Relaxed structures: amorphous Hf56Lu30Ta14 oxide

A learned potential made each cell by melting and quenching, and DFT then relaxed it at 0 K.

A cell of the glass, with its volume free (Hf19Lu11O67Ta5), relaxed in r2SCAN+rVV10:
102
Lattice="11.0027 0 0 0 11.0027 0 0 0 11.0027" pbc="T T T"
Ta 5.954 0.62 0.032
O 1.918 10.429 0.009
O 9.472 10.153 0.259
O 1.292 4.606 0.416
O 5.452 2.437 0.489
O 7.659 0.994 0.67
O 0.516 1.598 0.692
O 0.28 7.861 0.714
O 6.692 5.03 1.312
Lu 10.649 3.612 1.382
O 5.577 7.698 1.42
O 8.74 7.85 1.379
O 2.953 7.998 1.413
O 5.673 10.42 1.398
Hf 1.851 6.216 1.614
Hf 4.827 3.888 1.718
Hf 1.399 0.151 1.868
O 10.746 5.773 2.012
O 3.236 2.74 2.182
O 3.263 10.809 2.306
Lu 7.218 6.693 2.417
Hf 4.275 9.165 2.445
O 3.682 5.526 2.634
Hf 10.347 8.025 2.646
O 0.241 9.831 2.674
Lu 7.568 10.855 2.672
O 9.202 4.037 2.977
O 9.388 1.035 3.133
O 0.834 3.837 3.345
O 1.143 7.014 3.369
O 5.531 3.813 3.648
O 8.892 9.432 3.605
O 1.18 0.896 3.83
O 5.962 9.267 3.846
Hf 2.364 2.567 3.918
O 9.203 6.687 3.889
O 6.935 1.469 3.965
Ta 10.675 5.251 4.015
Hf 8.705 2.643 4.301
O 3.297 8.941 4.341
O 6.055 6.619 4.364
Ta 4.601 5.29 4.526
Hf 10.395 10.794 4.497
O 3.94 1.503 4.841
O 2.869 4.322 4.89
O 10.933 8.685 4.982
Hf 1.821 7.62 5.246
Lu 8.443 8.157 5.311
Hf 5.716 2.242 5.381
O 9.895 4.181 5.369
Hf 5.096 8.406 5.428
O 9.79 1.557 5.599
O 0.65 5.971 5.634
O 3.756 6.771 5.597
O 7.444 3.347 5.772
Lu 2.657 10.947 5.939
O 1.856 2.173 6.061
O 5.017 4.244 6.074
O 8.936 10.05 6.285
O 0.481 10.945 6.323
O 4.593 9.966 6.556
Hf 3.057 3.694 6.849
O 6.734 8.22 6.771
O 6.642 1.14 6.852
O 1.867 8.648 6.903
O 9.399 7.251 7.015
Hf 0.129 1.911 7.102
Lu 10.328 5.229 7.334
Lu 10.789 9.096 7.271
O 4.279 2.379 7.659
Hf 7.822 2.901 7.691
Hf 7.621 10.585 7.739
O 9.754 3.181 7.836
O 1.205 3.827 7.832
O 2.511 0.131 8.139
O 8.071 5.066 8.055
Hf 7.721 7.073 8.322
O 3.527 4.826 8.523
O 8.541 1.048 8.59
Lu 4.351 10.214 8.624
O 8.422 8.98 8.945
O 0.175 1.108 8.956
O 0.559 6.035 8.953
O 6.563 3.218 9.237
O 0.038 8.831 9.345
O 6.326 10.624 9.413
Hf 4.548 3.113 9.562
Ta 1.845 4.857 9.572
O 6.205 6.548 9.559
Hf 1.949 1.028 9.839
O 4.032 8.491 9.75
O 2.489 2.94 9.932
O 4.193 0.961 10.024
O 8.845 6.673 10.018
Lu 1.882 8.433 10.3
Lu 7.702 4.748 10.414
Lu 9.571 1.2 10.513
O 2.645 6.415 10.568
Ta 9.612 8.426 10.592
O 9.237 3.343 10.842
Hf 4.717 6.89 10.797
O 4.475 4.759 10.913

A cell of the glass, with its volume free (Hf19Lu9O64Ta5), relaxed in r2SCAN+rVV10:
97
Lattice="10.9295 0 0 0 10.9295 0 0 0 10.9295" pbc="T T T"
Hf 6.375 7.688 0.142
O 8.829 2.49 0.336
O 1.693 3.008 0.331
O 5.678 5.861 0.269
O 3.875 0.797 0.414
O 4.001 3.999 0.506
O 6.469 1.022 0.573
O 0.617 5.421 0.572
O 7.177 9.513 0.688
O 3.04 6.513 1.143
Hf 9.894 6.391 1.202
Hf 5.304 10.351 1.275
Hf 8.261 0.914 1.415
Hf 2.274 4.701 1.511
O 7.877 7.122 1.489
O 1.439 0.439 1.552
Lu 5.833 4.161 1.705
O 9.518 10.33 1.714
O 5.173 8.34 1.918
Hf 8.257 8.895 2.371
O 9.637 4.861 2.485
Lu 3.031 1.548 2.555
O 10.28 7.847 2.701
Hf 3.721 7.216 2.825
Lu 0.474 10.017 2.77
O 6.975 10.727 2.797
O 5.096 2.499 3.019
O 4.375 10.81 3.04
O 8.156 2.118 3.074
O 2.239 3.43 3.095
O 4.683 5.427 3.151
O 7.111 4.525 3.447
O 2.09 8.586 3.37
O 1.935 5.89 3.484
Ta 8.921 3.743 3.75
O 1.857 0.228 4.141
Hf 6.071 1.095 4.11
O 10.09 0.063 4.274
O 10.714 2.984 4.318
Hf 0.599 7.218 4.336
O 8.087 8.732 4.317
Hf 3.411 9.853 4.742
Hf 1.535 4.269 4.85
Hf 5.532 4.637 4.826
O 4.162 7.986 4.793
O 10.731 5.522 5.021
Hf 0.431 1.269 5.261
O 4.954 0.09 5.433
O 10.724 8.717 5.505
O 7.592 0.569 5.613
O 2.131 2.36 5.573
O 6.058 2.758 5.551
O 8.444 4.035 5.564
Hf 8.987 9.812 5.591
O 3.581 4.738 5.719
O 5.967 6.149 5.992
O 1.741 7.27 6.018
O 2.806 9.852 6.639
O 9.737 2.04 6.687
Hf 7.724 2.41 6.739
Lu 3.761 6.861 6.689
O 0.355 0.03 6.922
O 1.116 4.255 6.978
Lu 9.938 4.831 6.997
O 7.714 9.093 7.008
Lu 6.159 10.556 7.121
Hf 1.116 8.884 7.165
Lu 3.019 3.218 7.324
O 8.688 6.57 7.385
Hf 6.822 7.279 7.466
O 5.134 8.612 7.546
O 7.879 3.93 8.098
O 10.326 8.88 8.245
O 7.088 1.265 8.295
O 2.625 7.922 8.345
O 4.549 0.212 8.441
Hf 10.829 1.444 8.368
O 4.849 3.293 8.536
O 5.368 6.205 8.577
O 1.724 2.143 8.736
O 10.833 6.084 8.704
Ta 3.725 9.431 8.859
O 10.135 3.323 9.027
O 2.99 4.969 8.975
Ta 9.558 7.425 9.064
O 7.55 7.675 9.411
O 2.177 10.283 9.457
Lu 1.014 4.405 9.579
Lu 5.474 1.644 9.742
Ta 4.735 4.823 9.728
Ta 8.387 3.762 9.942
O 10.782 0.681 10.109
O 4.825 9.09 10.4
O 6.488 3.622 10.452
O 8.85 5.441 10.524
Hf 1.796 1.034 10.651
O 10.037 7.892 10.811

A cell of the glass, with its volume free (Hf19Lu11O67Ta5), relaxed in r2SCAN+rVV10:
102
Lattice="11.0402 0 0 0 11.0402 0 0 0 11.0402" pbc="T T T"
O 7.952 6.667 0.099
Hf 1.754 0.206 0.178
O 9.225 1.107 0.378
O 0.703 3.734 0.383
Hf 6.509 5.199 0.456
O 8.655 9.51 0.458
Hf 3.161 3.423 0.743
Lu 3.757 8.28 0.947
Hf 7.089 8.283 1.078
Hf 10.601 8.861 1.062
O 2.142 1.732 1.377
O 10.804 6.836 1.36
O 7.007 1.808 1.461
O 4.895 4.269 1.464
O 1.481 9.346 1.591
Ta 8.233 0.294 1.79
O 9.567 3.558 1.797
O 5.628 6.928 1.764
O 6.706 10.113 2.2
Hf 0.48 3.161 2.326
O 7.301 4.808 2.4
O 2.334 4.244 2.521
Lu 9.383 5.649 2.524
O 9.87 10.189 2.526
O 8.328 7.69 2.619
O 2.985 6.979 2.709
O 3.917 9.836 2.709
Hf 4.885 5.522 3.198
O 0.321 1.487 3.302
Hf 7.135 2.915 3.27
O 8.558 1.142 3.46
O 0.032 4.704 3.545
Hf 2.182 8.84 3.535
O 5.74 1.336 3.609
Ta 5.302 10.62 3.766
Hf 1.775 5.657 3.927
O 0.701 7.462 3.993
O 5.667 3.933 4.202
Hf 10.419 0.197 4.29
Hf 7.566 7.745 4.468
O 5.898 6.667 4.559
O 1.081 10.137 4.641
O 9.042 6.253 4.706
O 6.425 9.377 4.692
O 3.52 5.299 4.772
O 8.265 3.443 4.99
O 3.303 8.566 5.116
O 9.317 9.056 5.349
O 4.462 10.903 5.517
Hf 10.694 7.528 5.703
O 0.783 5.587 5.91
O 7.347 0.487 6.008
O 10.544 1.216 6.04
Ta 8.534 4.96 6.116
Lu 4.932 4.562 6.259
Lu 5.036 8.175 6.32
Lu 2.428 10.161 6.428
O 4.616 2.413 6.496
O 7.37 7.708 6.522
Ta 5.647 0.925 6.895
O 0.967 8.266 6.885
Hf 7.978 9.616 6.942
O 2.213 1.194 6.973
Lu 8.683 1.911 6.984
O 6.988 4.872 7.013
O 9.704 3.872 7.138
O 9.749 6.385 7.224
O 4.606 6.447 7.313
O 6.018 9.901 7.46
Ta 0.335 4.928 7.672
O 9.329 10.92 7.755
Hf 0.419 1.091 7.927
O 1.135 3.289 7.945
O 3.464 8.896 8.021
O 6.812 1.994 8.072
O 3.715 4.209 8.082
O 1.04 10.28 8.275
Hf 3.18 2.328 8.391
O 4.506 0.734 8.466
O 1.532 6.206 8.506
Hf 1.545 8.419 8.824
O 8.42 8.931 8.831
O 9.819 1.806 9.03
Hf 3.753 5.972 9.049
Lu 9.07 6.983 9.287
Lu 4.994 9.916 9.381
O 10.353 5.093 9.477
O 1.727 1.445 9.631
Hf 9.026 10.785 9.786
O 7.033 0.048 10.05
O 5.404 5.886 10.049
O 10.914 7.865 10.011
Lu 6.336 2.039 10.254
O 4.24 2.48 10.332
O 2.682 7.445 10.329
O 7.549 3.799 10.518
O 2.819 4.873 10.551
Lu 9.683 3.242 10.669
O 3.281 10.144 10.725
O 10.997 10.397 10.736
Lu 0.934 5.879 10.796
O 5.571 8.663 10.925

A cell of the glass, with its volume free (Hf20Lu10O65Ta4), relaxed in r2SCAN+rVV10:
99
Lattice="10.8267 0 0 0 10.8267 0 0 0 10.8267" pbc="T T T"
O 10.291 5.167 0.04
O 7.345 4.877 0.079
O 7.876 0.179 0.225
O 0.227 1.693 0.205
O 5.527 6.841 0.36
Hf 0.066 7.2 0.388
Hf 3.432 7.345 0.558
O 9.826 9.185 0.568
O 2.607 0.074 0.676
Ta 10.218 3.329 0.722
Hf 0.611 10.492 0.85
O 8.532 2.724 1.339
O 1.732 6.311 1.263
Hf 2.399 4.4 1.515
O 4.437 4.866 1.452
Lu 7.629 6.56 1.553
Ta 8.33 10.189 1.888
O 9.772 6.975 2.043
O 3.127 2.478 2.104
O 0.558 3.714 2.118
O 10.029 0.375 2.185
O 7.203 8.666 2.166
O 3.805 8.168 2.294
O 1.138 9.383 2.491
O 5.204 10.259 2.835
O 7.476 0.71 2.934
Lu 3.073 10.428 2.854
O 6.032 3.22 2.993
O 6.189 6.438 3.154
Ta 7.923 2.859 3.287
O 8.345 4.685 3.363
O 2.872 4.845 3.473
Hf 5.354 8.32 3.542
Hf 5.028 4.818 3.574
Lu 0.117 7.869 3.612
O 9.315 9.377 3.701
O 1.419 0.968 3.893
O 9.534 2.167 4.023
Hf 2.631 2.552 4.029
Hf 10.357 0.38 4.244
Hf 5.911 0.547 4.415
O 3.991 1.116 4.38
O 3.615 9.152 4.703
O 4.355 6.566 4.923
O 7.055 2.209 5.033
O 6.414 9.458 4.99
O 4.023 3.629 5.155
O 1.291 3.785 5.194
O 9.671 7.215 5.212
O 1.642 7.213 5.264
Lu 8.319 5.468 5.416
O 0.65 9.681 5.404
Hf 2.628 5.404 5.513
O 8.696 0.053 5.621
Hf 8.376 8.85 5.569
O 6.271 4.793 5.711
Ta 2.272 9.014 5.996
O 8.923 3.556 6.129
O 7.199 7.235 6.056
O 5.742 0.862 6.578
Hf 8.348 1.726 6.686
O 10.444 1.725 6.731
Hf 0.038 3.785 6.734
Hf 5.465 6.465 6.658
Lu 5.37 3.158 6.859
O 3.878 5.191 7.137
O 1.382 5.417 7.24
Lu 10.786 7.248 7.228
O 3.078 10.293 7.199
O 9.598 5.456 7.363
O 9.221 8.803 7.36
O 4.982 8.237 7.522
O 1.857 8.262 7.792
Hf 5.11 10.316 7.801
O 7.073 2.672 8.16
O 1.213 3.092 8.252
O 8.715 0.757 8.624
O 6.177 5.911 8.62
Hf 2.656 4.49 8.717
Lu 10.768 1.48 8.849
O 4.369 3.432 8.884
O 6.66 9.666 8.916
O 4.027 0.374 9.236
Hf 2.494 9.657 9.237
Lu 8.708 5.575 9.322
O 10.271 7.266 9.331
Lu 8.846 9.421 9.366
Hf 5.968 7.805 9.473
O 0.62 10.411 9.477
O 9.342 3.15 9.652
O 3.488 5.826 9.948
Hf 7.635 2.029 10.028
O 4.132 8.662 9.979
O 7.86 7.536 10.179
Hf 5.419 4.716 10.433
O 2.35 3.491 10.559
Lu 3.785 1.839 10.801
O 5.844 2.617 10.79
O 1.692 8.445 10.757

A cell of the glass, with its volume free (Hf19Lu11O67Ta5), relaxed in r2SCAN+rVV10:
102
Lattice="10.852 0 0 0 10.852 0 0 0 10.852" pbc="T T T"
O 1.708 0.34 0.05
O 7.075 8.183 0.053
O 8.974 0.109 0.812
O 4.169 1.694 0.761
O 6.087 4.342 1.149
O 5.844 10.307 1.314
Hf 0.125 7.008 1.376
Lu 5.424 8.007 1.538
O 1.705 5.823 1.625
O 8.894 6.514 1.561
O 3.355 9.067 1.6
O 10.604 9.06 1.576
O 9.327 2.937 1.726
O 1.931 2.592 1.912
O 4.24 6.154 2.003
O 7.795 9.28 2.646
Hf 3.743 1.821 2.685
Ta 9.479 10.138 2.701
Hf 0.127 2.834 2.835
Ta 5.592 4.977 2.85
O 10.601 0.839 3.001
O 6.555 6.719 3.012
O 2.179 0.207 3.127
O 6.046 1.898 3.17
O 3.953 3.807 3.178
O 10.522 7.019 3.332
Ta 3.17 9.417 3.411
Hf 6.333 10.636 3.413
O 0.723 4.583 3.532
Hf 2.593 5.52 3.495
O 7.365 4.489 3.616
Hf 8.59 6.321 3.611
O 5.023 8.758 3.59
O 4.378 0.183 3.698
O 2.453 7.54 3.723
O 8.214 0.565 3.956
Hf 7.706 2.574 4.22
O 10.341 9.529 4.313
O 9.58 3.118 4.409
Hf 0.843 0.381 4.809
O 1.112 2.39 4.779
O 4.725 5.597 4.763
O 8.192 7.796 4.914
Lu 0.628 7.612 5.172
Lu 5.955 7.648 5.22
O 2.009 9.475 5.17
O 1.7 5.557 5.436
O 9.644 5.712 5.39
O 6.509 9.991 5.36
Hf 0.092 4.112 5.574
Lu 8.745 9.865 5.962
O 6.994 2.922 6.051
O 6.978 5.886 6.128
O 4.341 0.154 6.215
O 10.296 0.488 6.234
O 2.029 0.682 6.63
O 3.888 3.35 6.656
Hf 5.659 4.525 6.652
O 10.133 8.302 6.845
Hf 8.588 6.861 6.9
O 4.703 8.591 6.964
Hf 2.77 9.487 7.101
O 1.992 7.539 7.177
O 7.258 8.502 7.21
O 7.659 0.433 7.318
O 9.599 3.11 7.323
Lu 2.665 5.318 7.313
Ta 5.893 10.371 7.271
Ta 3.682 1.591 7.384
O 1.047 3.779 7.425
Lu 0.369 1.556 7.808
O 4.681 5.86 7.806
O 10.164 6.034 7.904
O 5.484 1.421 8.049
Hf 7.741 2.397 7.976
O 6.319 3.767 8.443
O 1.29 9.54 8.642
O 3.769 10.476 8.553
Hf 0.545 7.536 8.703
Lu 5.776 7.558 8.701
O 2.481 1.966 8.78
O 7.596 6.354 8.763
Hf 10.599 4.417 8.99
O 1.623 5.736 9.124
O 6.144 9.814 9.139
O 9.886 0.839 9.319
O 8.737 3.639 9.597
O 9.64 8.355 9.706
O 7.249 1.536 10.172
O 0.36 2.943 10.32
O 4.351 7.671 10.35
Lu 5.527 3.083 10.42
O 3.53 3.958 10.37
Hf 8.524 6.863 10.416
Lu 2.999 9.544 10.374
Lu 10.781 10.082 10.444
O 10.369 5.923 10.488
O 1.393 7.949 10.646
Hf 9.2 2.131 10.802
Hf 2.287 2.301 10.782
Lu 3.017 6.005 10.824
Hf 7.154 10.309 10.769

A cell of the glass, with its volume free (Hf19Lu9O64Ta5), relaxed in r2SCAN+rVV10:
97
Lattice="10.821 0 0 0 10.821 0 0 0 10.821" pbc="T T T"
O 3.5 1.152 0.015
O 6.131 0.486 0.07
O 2.597 3.437 0.079
O 5.727 8.728 0.177
O 2.707 9.264 0.217
O 10.181 5.965 0.285
Hf 7.57 9.914 0.37
O 5.33 3.496 0.51
O 6.089 6.058 0.516
O 9.089 0.463 0.629
O 3.483 6.785 0.698
O 8.899 8.283 0.695
Hf 4.372 10.288 0.798
O 8.075 3.443 0.968
O 10.728 3.001 1.334
O 0.412 8.04 1.358
Hf 3.914 2.51 1.579
Hf 6.569 4.542 1.774
O 1.665 5.631 1.837
Ta 9.694 6.758 2.046
Hf 2.312 7.874 1.957
Hf 9.128 1.852 2.138
O 7.906 6.364 2.102
Lu 5.979 7.626 2.194
O 4.423 0.695 2.393
O 7.028 9.595 2.417
O 4.103 8.897 2.475
Hf 0.91 3.968 2.783
O 7.351 1.708 3.031
O 2.54 2.831 3.019
O 5.272 3.273 2.989
O 10.149 5.304 3.191
O 5.385 5.813 3.183
O 9.478 0.144 3.351
O 9.771 7.799 3.717
O 10.041 2.745 3.752
O 7.545 4.472 3.782
Hf 8.437 9.36 3.95
O 1.634 8.222 4.023
Lu 5.359 10.494 4.141
O 6.927 7.644 4.267
Ta 6.535 2.76 4.409
Ta 6.374 5.895 4.807
O 1.018 4.103 4.852
Hf 9.553 4.365 4.97
O 1.191 0.816 5.051
Lu 2.53 2.473 5.226
O 7.253 10.25 5.194
Lu 10.012 1.051 5.305
Lu 2.413 9.877 5.325
O 5.85 1.407 5.409
O 3.69 0.705 5.489
O 8.199 2.724 5.543
Hf 0.173 7.879 5.452
O 4.435 9.03 5.474
O 5.665 4.063 5.655
O 9.725 9.436 5.714
O 8.061 5.548 5.96
O 5.074 6.345 6.126
O 10.741 6.031 6.157
O 10.267 3.279 6.6
O 3.009 4.535 6.637
O 1.462 8.75 6.91
O 7.363 7.975 7.036
Hf 1.054 4.465 7.108
Hf 5.323 8.2 7.06
Lu 4.87 0.942 7.325
Lu 7.854 10.104 7.277
O 9.49 0.852 7.49
O 1.895 2.492 7.495
Hf 8.386 2.869 7.596
Hf 4.787 4.68 7.593
O 5.758 9.961 7.834
O 6.895 1.47 7.923
Hf 7.906 6.134 7.89
O 6.754 4.111 8.181
O 9.16 4.646 8.458
O 5.959 6.477 8.462
O 2.863 0.212 8.551
O 4.368 2.737 8.562
O 3.9 8.166 8.581
O 9.315 7.295 8.805
Hf 2.172 9.12 8.922
O 0.987 4.56 9.13
Ta 2.471 2.059 9.295
O 3.749 5.443 9.279
O 8.39 9.916 9.372
Hf 9.869 0.56 9.482
O 8.744 2.288 9.556
O 0.23 9.621 9.566
O 1.323 7.264 9.683
O 0.669 1.722 9.801
Lu 6.486 2.401 9.936
Hf 4.897 7 10.084
Ta 10.348 7.895 10.195
Lu 9.96 3.919 10.335
Hf 2.177 5.413 10.56
